Relaxed surfaces of CrTaO4 (P-421m)

Miller indices refer to the conventional cell with roughly a = 4.7 Å, c = 12.0 Å. A slab's termination, or an adsorbate's site, needn't be the most stable one. Unless it was free, the lattice is the bulk crystal's, which may come from another functional.

A (110) slab with C added as an adsorbate (1 C, 12 Cr, 48 O and 12 Ta atoms), relaxed in RPBE with the first 44 atoms held:
73
Lattice="6.6825 0 0 0 12.2057 0 0 0 24.2525" pbc="T T F"
O 5.012 8.409 6.236
O 5.012 11.531 6.214
O 5.012 2.339 6.326
O 5.012 5.283 6.332
O 0.43 3.821 7.332
O 2.911 3.821 7.332
O 0.409 6.8 7.32
O 2.932 6.8 7.32
O 0.402 9.953 7.348
O 2.939 9.953 7.348
O 0.378 0.823 7.42
O 2.964 0.823 7.42
Cr 5.012 3.747 7.356
Ta 5.012 6.899 7.388
Ta 5.012 10.096 7.359
Cr 5.012 0.838 7.492
Cr 1.671 8.478 7.504
Cr 1.671 11.4 7.604
Ta 1.671 2.185 7.715
Ta 1.671 5.348 7.685
O 5.012 8.285 8.848
O 5.012 2.354 8.884
O 5.012 5.41 8.895
O 5.012 11.349 8.854
O 1.671 8.405 9.525
O 1.671 11.434 9.522
O 1.671 2.262 9.585
O 1.671 5.331 9.556
Cr 1.671 0.708 10.876
O 3.665 0.73 10.876
O 6.359 0.73 10.876
Ta 5.012 2.103 10.876
Cr 1.671 3.769 10.876
O 3.676 3.812 10.876
O 6.347 3.812 10.876
Ta 5.012 5.275 10.876
O 3.636 6.81 10.876
O 6.388 6.81 10.876
Ta 1.671 7.039 10.876
Cr 5.012 8.401 10.876
O 3.661 9.848 10.876
O 6.362 9.848 10.876
Ta 1.671 10.033 10.876
Cr 5.012 11.325 10.876
O 1.663 2.264 12.177
O 1.671 5.324 12.209
O 1.648 8.382 12.211
O 1.661 11.451 12.193
O 5.014 2.343 12.88
O 5.011 5.423 12.866
O 5.043 8.287 12.914
O 5.035 11.343 12.877
Ta 1.656 2.171 14.044
Ta 1.682 5.31 14.077
O 2.911 9.894 14.12
Cr 5.004 0.802 14.275
Ta 4.806 10.036 14.308
Cr 1.662 11.454 14.266
O 0.364 0.817 14.368
O 2.956 0.819 14.351
Cr 5.011 3.706 14.405
O 0.421 3.806 14.426
O 2.912 3.798 14.429
Ta 5.033 6.855 14.385
Cr 1.684 8.374 14.382
O 0.348 9.92 14.43
O 0.42 6.764 14.501
O 2.933 6.773 14.463
O 5.004 2.304 15.442
O 5.005 5.257 15.437
O 4.968 8.402 15.493
C 1.129 10.008 15.535
O 4.942 11.453 15.486

A (110) slab (12 Cr, 48 O and 12 Ta atoms, net moment 0.1 μB), relaxed in RPBE with the first 44 atoms held:
72
Lattice="6.6825 0 0 0 12.2057 0 0 0 24.2525" pbc="T T F"
O 5.012 8.409 6.236
O 5.012 11.531 6.214
O 5.012 2.339 6.326
O 5.012 5.283 6.332
O 0.43 3.821 7.332
O 2.911 3.821 7.332
O 0.409 6.8 7.32
O 2.932 6.8 7.32
O 0.402 9.953 7.348
O 2.939 9.953 7.348
O 0.378 0.823 7.42
O 2.964 0.823 7.42
Cr 5.012 3.747 7.356
Ta 5.012 6.899 7.388
Ta 5.012 10.096 7.359
Cr 5.012 0.838 7.492
Cr 1.671 8.478 7.504
Cr 1.671 11.4 7.604
Ta 1.671 2.185 7.715
Ta 1.671 5.348 7.685
O 5.012 8.285 8.848
O 5.012 2.354 8.884
O 5.012 5.41 8.895
O 5.012 11.349 8.854
O 1.671 8.405 9.525
O 1.671 11.434 9.522
O 1.671 2.262 9.585
O 1.671 5.331 9.556
Cr 1.671 0.708 10.876
O 3.665 0.73 10.876
O 6.359 0.73 10.876
Ta 5.012 2.103 10.876
Cr 1.671 3.769 10.876
O 3.676 3.812 10.876
O 6.347 3.812 10.876
Ta 5.012 5.275 10.876
O 3.636 6.81 10.876
O 6.388 6.81 10.876
Ta 1.671 7.039 10.876
Cr 5.012 8.401 10.876
O 3.661 9.848 10.876
O 6.362 9.848 10.876
Ta 1.671 10.033 10.876
Cr 5.012 11.325 10.876
O 1.67 2.261 12.167
O 1.67 5.331 12.196
O 1.67 8.405 12.228
O 1.67 11.434 12.232
O 5.012 2.354 12.869
O 5.011 5.408 12.859
O 5.011 8.286 12.908
O 5.01 11.348 12.898
Ta 1.669 2.184 14.037
Ta 1.671 5.347 14.067
Cr 1.668 11.398 14.149
O 0.377 0.821 14.333
O 2.962 0.822 14.334
Cr 5.011 0.836 14.261
Cr 1.668 8.476 14.252
Cr 5.011 3.747 14.397
O 0.43 3.82 14.423
O 2.911 3.819 14.421
O 0.408 6.798 14.434
O 2.931 6.799 14.433
Ta 5.011 6.898 14.366
O 0.399 9.952 14.403
O 2.937 9.952 14.406
Ta 5.009 10.094 14.393
O 5.011 2.339 15.426
O 5.01 5.281 15.422
O 5.01 8.407 15.518
O 5.011 11.529 15.538
